Relaxed point defects in CaNbO4 (P-1)

Each is one defect in a periodic cell, named by the atoms that it adds and removes. Nearby atoms may have rearranged, and its site needn't be the most stable one. Unless it was free, the lattice is the bulk crystal's, which may come from another functional.

Sn in place of one Nb atom (Ca12Nb11O48Sn, charge -1), loosely relaxed in r2SCAN:
72
Lattice="-3.4069 7.3231 5.9626 -10.5793 -0.0105 -0.0475 0.0457 -8.7915 5.9323" pbc="T T T"
Nb -6.587 -0.172 0.875
Nb -1.299 -0.159 0.893
O -5.964 -1.2 2.25
O -0.667 -1.158 2.288
O -7.441 1.038 2.277
O -2.21 1.039 2.285
O -7.735 -4.484 3.622
O -2.41 -4.453 3.641
O -9.256 -2.278 3.615
O -3.955 -2.267 3.613
O -6.977 0.868 3.63
O -8.742 3.179 3.61
O -1.832 0.888 3.658
O -3.341 3.101 3.658
Ca -6.276 -6.171 4.508
Ca -0.973 -6.161 4.529
Ca -10.941 -0.789 4.512
Ca -5.637 -0.805 4.529
Ca -10.297 4.541 4.509
Ca -5.043 4.565 4.55
Nb -8.63 -3.277 5.013
Nb -3.339 -3.26 5.019
Sn -7.978 2.057 4.994
Nb -2.706 2.107 5.064
O -10.073 -4.627 5.447
O -4.783 -4.614 5.457
O -9.463 0.703 5.463
O -4.147 0.743 5.507
O -8.824 6.136 5.474
O -3.535 6.125 5.509
O -7.756 -7.539 5.668
O -2.466 -7.524 5.689
O -7.154 -2.17 5.675
O -1.873 -2.155 5.702
O -11.816 3.197 5.682
O -6.464 3.205 5.692
O -12.089 0.68 6.135
O -7.416 -4.686 6.161
O -2.145 -4.677 6.156
O -6.811 0.691 6.207
O -11.475 6.063 6.164
O -6.178 6.075 6.176
O -10.399 -7.599 6.341
O -5.105 -7.589 6.359
O -9.791 -2.244 6.368
O -4.509 -2.215 6.364
O -9.167 3.11 6.433
O -3.856 3.148 6.409
Nb -11.249 -3.589 6.792
Nb -5.944 -3.578 6.817
Nb -10.586 1.779 6.811
Nb -5.328 1.802 6.826
Ca -3.613 -6.054 7.332
Ca -8.314 -0.667 7.307
Ca -3.015 -0.657 7.34
Ca -7.668 4.649 7.291
Ca -12.954 4.678 7.309
Ca -8.902 -6.056 7.383
O -10.702 -4.609 8.187
O -5.29 -4.568 8.209
O -12.125 -2.354 8.182
O -6.822 -2.356 8.206
O -10.013 0.753 8.224
O -4.707 0.793 8.242
O -11.524 2.98 8.211
O -6.185 3.027 8.229
O -11.734 -2.506 9.552
O -6.425 -2.493 9.575
O -13.265 -0.309 9.561
O -7.971 -0.297 9.577
Nb -12.631 -1.312 10.954
Nb -7.345 -1.303 10.97

Sn in place of one Nb atom (Ca12Nb11O48Sn, charge +1), loosely relaxed in r2SCAN:
72
Lattice="-3.4069 7.3231 5.9626 -10.5793 -0.0105 -0.0475 0.0457 -8.7915 5.9323" pbc="T T T"
Nb -1.34 -0.157 0.893
Nb -6.635 -0.101 0.931
O -0.719 -1.161 2.283
O -8.233 0.447 2.32
O -2.19 1.079 2.291
O -5.882 -0.97 2.363
O -7.23 1.206 3.002
O -7.824 2.597 3.248
O -7.671 -4.426 3.597
O -9.293 -2.311 3.628
O -2.427 -4.503 3.668
O -3.945 -2.318 3.671
O -1.794 0.933 3.659
O -3.384 3.1 3.685
Ca -0.983 -6.176 4.549
Ca -6.251 -6.135 4.496
Ca -10.928 -0.801 4.484
Ca -5.55 -0.865 4.626
Ca -5.055 4.601 4.563
Ca -10.43 4.673 4.618
Nb -8.608 -3.274 5.013
Nb -3.287 -3.297 5.071
Nb -2.717 2.099 5.051
Sn -7.937 2.048 5.21
O -9.459 0.784 5.376
O -10.031 -4.643 5.491
O -4.724 -4.641 5.529
O -4.129 0.741 5.519
O -3.559 6.139 5.522
O -8.91 6.155 5.584
O -7.768 -7.503 5.669
O -2.533 -7.524 5.693
O -7.148 -2.161 5.687
O -1.823 -2.186 5.741
O -11.864 3.231 5.681
O -6.453 3.231 5.761
O -7.379 -4.689 6.141
O -6.767 0.661 6.1
O -2.053 -4.693 6.242
O -12.056 0.683 6.159
O -9.222 3.256 6.196
O -11.489 6.085 6.183
O -6.229 6.075 6.199
O -10.466 -7.578 6.278
O -5.184 -7.555 6.393
O -9.781 -2.226 6.367
O -4.493 -2.22 6.381
O -3.846 3.122 6.478
Nb -5.927 -3.58 6.845
Nb -10.631 1.834 6.777
Nb -11.169 -3.588 6.861
Nb -5.27 1.816 6.876
Ca -8.964 -6.068 7.149
Ca -3.623 -6.038 7.34
Ca -8.284 -0.699 7.328
Ca -12.985 4.718 7.335
Ca -2.984 -0.689 7.355
Ca -7.69 4.709 7.372
O -5.274 -4.546 8.241
O -12.158 -2.426 8.214
O -6.878 -2.405 8.235
O -4.736 0.735 8.249
O -9.883 0.897 8.155
O -11.439 3.064 8.186
O -10.374 -4.528 8.268
O -6.232 2.969 8.264
O -6.561 -2.571 9.623
O -11.794 -2.539 9.588
O -13.227 -0.289 9.551
O -8.035 -0.348 9.595
Nb -12.651 -1.299 10.963
Nb -7.399 -1.311 11.004

Sn in place of one Nb atom (Ca12Nb11O48Sn, atomic moments summing to 0.8 μB), loosely relaxed in r2SCAN:
72
Lattice="-3.4069 7.3231 5.9626 -10.5793 -0.0105 -0.0475 0.0457 -8.7915 5.9323" pbc="T T T"
Nb -6.534 -0.268 0.767
Nb -1.294 -0.165 0.903
O -5.986 -1.172 2.255
O -0.682 -1.181 2.29
O -2.217 1.035 2.279
O -7.294 1.166 2.301
O -6.791 1.065 3.539
O -7.764 -4.506 3.632
O -2.416 -4.465 3.637
O -3.959 -2.277 3.622
O -9.232 -2.249 3.614
O -8.788 3.104 3.608
O -1.843 0.881 3.653
O -3.339 3.105 3.656
Ca -6.287 -6.17 4.513
Ca -0.963 -6.142 4.513
Ca -10.951 -0.788 4.513
Ca -10.343 4.503 4.482
Ca -5.039 4.572 4.54
Ca -5.594 -0.845 4.553
Nb -8.629 -3.264 5.011
Nb -3.338 -3.278 5.027
Sn -8.027 2.114 5.077
Nb -2.714 2.097 5.053
O -8.817 6.099 5.436
O -10.073 -4.617 5.461
O -4.785 -4.626 5.465
O -9.464 0.712 5.473
O -4.16 0.737 5.495
O -3.54 6.134 5.5
O -7.727 -7.581 5.725
O -2.439 -7.512 5.668
O -7.147 -2.169 5.672
O -1.887 -2.151 5.706
O -11.833 3.186 5.691
O -6.47 3.225 5.701
O -12.101 0.668 6.133
O -6.826 0.703 6.129
O -7.427 -4.691 6.162
O -2.141 -4.676 6.153
O -11.487 6.033 6.187
O -6.183 6.087 6.176
O -10.386 -7.606 6.364
O -5.091 -7.622 6.351
O -9.797 -2.229 6.356
O -4.517 -2.225 6.36
O -3.869 3.133 6.411
O -9.193 3.13 6.486
Nb -11.26 -3.563 6.784
Nb -5.951 -3.592 6.821
Nb -10.622 1.764 6.837
Nb -5.323 1.798 6.819
Ca -3.605 -6.05 7.331
Ca -8.309 -0.673 7.303
Ca -12.974 4.653 7.326
Ca -7.637 4.651 7.323
Ca -8.967 -6.003 7.359
Ca -3.02 -0.67 7.352
O -10.708 -4.591 8.176
O -5.307 -4.59 8.21
O -6.836 -2.368 8.205
O -12.122 -2.344 8.197
O -10.029 0.728 8.23
O -4.733 0.765 8.227
O -11.557 2.953 8.226
O -6.197 3.002 8.229
O -11.735 -2.501 9.568
O -6.446 -2.505 9.572
O -13.246 -0.287 9.582
O -7.944 -0.27 9.569
Nb -12.637 -1.309 10.97
Nb -7.299 -1.271 10.951
